Relaxed structures from a DFT study of the reaction Ga(CH3)3(g) → Ga(CH3)2* + CH3* (dissociative adsorption) at two neighbouring top atoms (bare Si and bare Si) on otherwise H-covered Si(111)

They can include metastable forms and reference structures, such as a clean host or a free molecule. Learned potentials proposed many of the starting structures, and made any amorphous part.

A slab (C3GaH25Si72), relaxed in r2SCAN+rVV10 with the first 27 atoms held:
101
Lattice="11.5311 0 0 -5.7655 9.9862 0 0 0 30" pbc="T T F"
H 0 0 6
H 3.844 0 6
H 7.687 0 6
H -1.922 3.329 6
H 1.922 3.329 6
H 5.765 3.329 6
H -3.844 6.657 6
H 0 6.657 6
H 3.844 6.657 6
Si 0 0 7.49
Si 3.844 0 7.49
Si 7.687 0 7.49
Si -1.922 3.329 7.49
Si 1.922 3.329 7.49
Si 5.765 3.329 7.49
Si -3.844 6.657 7.49
Si 0 6.657 7.49
Si 3.844 6.657 7.49
Si 0 2.219 8.275
Si 3.844 2.219 8.275
Si 7.687 2.219 8.275
Si -1.922 5.548 8.275
Si 1.922 5.548 8.275
Si 5.766 5.548 8.275
Si -3.844 8.877 8.275
Si 0 8.877 8.275
Si 3.844 8.877 8.275
Si 0 2.219 10.624
Si 3.844 2.219 10.625
Si 7.688 2.219 10.624
Si -1.922 5.547 10.624
Si 1.923 5.548 10.625
Si 5.766 5.549 10.625
Si -3.843 8.877 10.623
Si 0.001 8.877 10.624
Si 3.843 8.876 10.624
Si 1.922 1.109 11.41
Si 5.767 1.11 11.411
Si 9.61 1.108 11.409
Si 0.001 4.438 11.41
Si 3.846 4.438 11.411
Si 7.687 4.437 11.41
Si -1.921 7.766 11.406
Si 1.922 7.766 11.412
Si 5.766 7.769 11.411
Si 1.922 1.111 13.763
Si 5.768 1.109 13.764
Si 9.611 1.107 13.762
Si 0.002 4.439 13.763
Si 3.846 4.438 13.764
Si 7.688 4.436 13.764
Si -1.918 7.765 13.757
Si 1.922 7.764 13.765
Si 5.766 7.77 13.764
Si -1.919 3.326 14.544
Si 1.924 3.33 14.549
Si -3.841 6.658 14.541
Si -1.921 9.983 14.541
Si 1.925 9.984 14.55
Si 0.002 0.003 14.556
Si 5.766 3.328 14.555
Si 0 6.657 14.554
Si 3.846 6.657 14.55
Si 0.004 0.014 16.912
Si -1.909 3.32 16.893
Si 1.919 3.339 16.9
Si 5.768 3.326 16.91
Si 0.016 6.645 16.908
Si 3.835 6.643 16.902
Si -3.841 6.656 16.889
Si -1.919 9.98 16.89
Si 1.925 9.982 16.903
Si -1.921 5.542 17.649
Si 0.009 2.23 17.703
Si 3.839 2.211 17.652
Si 7.696 2.217 17.661
Si 1.924 5.546 17.724
Si 5.77 5.551 17.658
Si -3.84 8.873 17.658
Si 0.001 8.87 17.658
Si 3.849 8.867 17.657
H 3.839 2.177 19.148
H -1.947 5.532 19.146
H 7.7 2.216 19.159
H 5.793 5.566 19.153
H -3.828 8.869 19.155
H -0.001 8.885 19.155
H 3.833 8.853 19.159
C 0.018 2.278 19.595
H -0.13 3.304 19.947
H -0.787 1.667 20.008
H 0.967 1.906 19.988
Ga 2.004 5.572 20.13
H 4.12 4.114 20.514
H -0.343 6.564 20.616
C 3.529 4.813 21.102
C 0.588 6.444 21.168
H 4.185 5.637 21.402
H 0.942 7.443 21.445
H 3.185 4.32 22.013
H 0.394 5.898 22.093

A slab (C3GaH25Si72), relaxed in r2SCAN+rVV10 with the first 27 atoms held:
101
Lattice="11.5311 0 0 -5.7655 9.9862 0 0 0 30" pbc="T T F"
H 0 0 6
H 3.844 0 6
H 7.687 0 6
H -1.922 3.329 6
H 1.922 3.329 6
H 5.765 3.329 6
H -3.844 6.657 6
H 0 6.657 6
H 3.844 6.657 6
Si 0 0 7.49
Si 3.844 0 7.49
Si 7.687 0 7.49
Si -1.922 3.329 7.49
Si 1.922 3.329 7.49
Si 5.765 3.329 7.49
Si -3.844 6.657 7.49
Si 0 6.657 7.49
Si 3.844 6.657 7.49
Si 0 2.219 8.275
Si 3.844 2.219 8.275
Si 7.687 2.219 8.275
Si -1.922 5.548 8.275
Si 1.922 5.548 8.275
Si 5.766 5.548 8.275
Si -3.844 8.877 8.275
Si 0 8.877 8.275
Si 3.844 8.877 8.275
Si 0 2.219 10.624
Si 3.844 2.219 10.625
Si 7.688 2.219 10.624
Si -1.922 5.547 10.624
Si 1.923 5.548 10.624
Si 5.766 5.549 10.625
Si -3.844 8.876 10.624
Si 0.001 8.877 10.624
Si 3.843 8.876 10.624
Si 1.922 1.109 11.409
Si 5.767 1.11 11.411
Si 9.61 1.108 11.409
Si 0.001 4.439 11.409
Si 3.846 4.438 11.411
Si 7.687 4.438 11.41
Si -1.921 7.767 11.406
Si 1.922 7.766 11.412
Si 5.765 7.769 11.412
Si 1.922 1.11 13.762
Si 5.768 1.11 13.765
Si 9.611 1.107 13.762
Si 0.002 4.44 13.762
Si 3.846 4.439 13.764
Si 7.688 4.437 13.763
Si -1.918 7.765 13.757
Si 1.922 7.764 13.766
Si 5.765 7.77 13.766
Si -1.919 3.326 14.543
Si 1.924 3.328 14.545
Si -3.841 6.659 14.539
Si -1.921 9.983 14.542
Si 0.002 0.003 14.557
Si 5.767 3.328 14.554
Si 0 6.657 14.555
Si 3.845 6.656 14.554
Si 1.925 9.984 14.55
Si 0.003 0.014 16.913
Si -1.91 3.32 16.893
Si 1.92 3.339 16.895
Si 5.768 3.326 16.91
Si 0.017 6.646 16.908
Si 3.835 6.644 16.907
Si -3.84 6.658 16.887
Si -1.919 9.982 16.891
Si 1.924 9.982 16.903
Si -1.92 5.543 17.648
Si 0.01 2.232 17.701
Si 3.839 2.214 17.653
Si 7.696 2.217 17.661
Si 1.923 5.542 17.724
Si 5.773 5.551 17.657
Si -3.84 8.875 17.657
Si 0.001 8.87 17.659
Si 3.848 8.868 17.661
H 3.838 2.185 19.15
H -1.948 5.533 19.145
H 7.699 2.216 19.159
H 5.8 5.57 19.153
H -3.827 8.866 19.155
H -0.001 8.885 19.155
H 3.835 8.861 19.162
C 0.02 2.285 19.593
H -0.109 3.314 19.946
H -0.798 1.692 20.008
H 0.962 1.895 19.987
Ga 1.952 5.481 20.131
H 4.259 4.36 20.536
H -0.35 6.571 20.619
C 3.343 4.502 21.107
C 0.574 6.41 21.172
H 2.948 3.513 21.358
H 0.968 7.391 21.455
H 3.573 5.013 22.044
H 0.357 5.864 22.092

A slab (C3GaH25Si72), relaxed in r2SCAN+rVV10 with the first 27 atoms held:
101
Lattice="11.5311 0 0 -5.7655 9.9862 0 0 0 30" pbc="T T F"
H 0 0 6
H 3.844 0 6
H 7.687 0 6
H -1.922 3.329 6
H 1.922 3.329 6
H 5.765 3.329 6
H -3.844 6.657 6
H 0 6.657 6
H 3.844 6.657 6
Si 0 0 7.49
Si 3.844 0 7.49
Si 7.687 0 7.49
Si -1.922 3.329 7.49
Si 1.922 3.329 7.49
Si 5.765 3.329 7.49
Si -3.844 6.657 7.49
Si 0 6.657 7.49
Si 3.844 6.657 7.49
Si 0 2.219 8.275
Si 3.844 2.219 8.275
Si 7.687 2.219 8.275
Si -1.922 5.548 8.275
Si 1.922 5.548 8.275
Si 5.766 5.548 8.275
Si -3.844 8.877 8.275
Si 0 8.877 8.275
Si 3.844 8.877 8.275
Si 0.002 2.222 10.626
Si 3.846 2.222 10.624
Si 7.687 2.219 10.62
Si -1.92 5.548 10.624
Si 1.923 5.55 10.625
Si 5.759 5.545 10.628
Si -3.84 8.875 10.625
Si 0.003 8.876 10.623
Si 3.842 8.873 10.622
Si 1.926 1.112 11.407
Si 5.768 1.11 11.407
Si 9.61 1.108 11.399
Si 0.004 4.441 11.414
Si 3.834 4.435 11.428
Si 7.689 4.437 11.401
Si -1.916 7.765 11.409
Si 1.923 7.765 11.417
Si 5.765 7.767 11.402
Si 1.935 1.114 13.762
Si 5.771 1.112 13.756
Si 9.605 1.104 13.751
Si 3.837 4.445 13.793
Si 7.671 4.447 13.751
Si 0.004 4.457 13.773
Si 5.756 7.742 13.752
Si -1.907 7.759 13.759
Si 1.926 7.758 13.771
Si -1.923 3.331 14.504
Si -3.839 6.664 14.535
Si -5.756 9.979 14.495
Si -1.911 9.977 14.532
Si 1.922 9.981 14.544
Si 1.898 3.322 14.585
Si 5.765 3.328 14.555
Si 0.009 6.665 14.593
Si 3.841 6.659 14.593
Si 5.787 3.344 16.904
Si -1.941 3.364 16.878
Si -3.841 6.651 16.879
Si -5.74 9.942 16.866
Si -1.889 9.978 16.874
Si 1.93 9.981 16.892
Si 2.01 3.46 17.001
Si 0.083 6.627 16.95
Si 3.805 6.639 16.951
Si 0.067 2.246 17.197
Si -1.9 5.581 17.648
Si -3.801 8.871 17.643
Si 3.886 2.194 17.66
Si 7.7 2.206 17.656
Si 5.767 5.564 17.674
Si 0.018 8.862 17.67
Si 3.851 8.883 17.657
Si 1.946 5.603 17.969
H 3.929 2.144 19.147
H 7.73 2.228 19.149
H -2.007 5.518 19.131
H -3.838 8.882 19.136
H 3.904 8.976 19.141
H 5.814 5.542 19.167
H 0.012 8.918 19.162
H 2.117 2.904 20.556
Ga 1.943 5.52 20.578
H -0.437 6.643 20.607
H 4.103 7.013 20.617
H -0.589 4.886 20.794
H 3.712 3.612 20.868
H 2.659 8.013 20.864
C 0.023 5.755 21.044
C 2.643 3.723 21.056
C 3.115 7.046 21.082
H 2.483 3.597 22.131
H -0.008 5.872 22.133
H 3.261 6.985 22.165
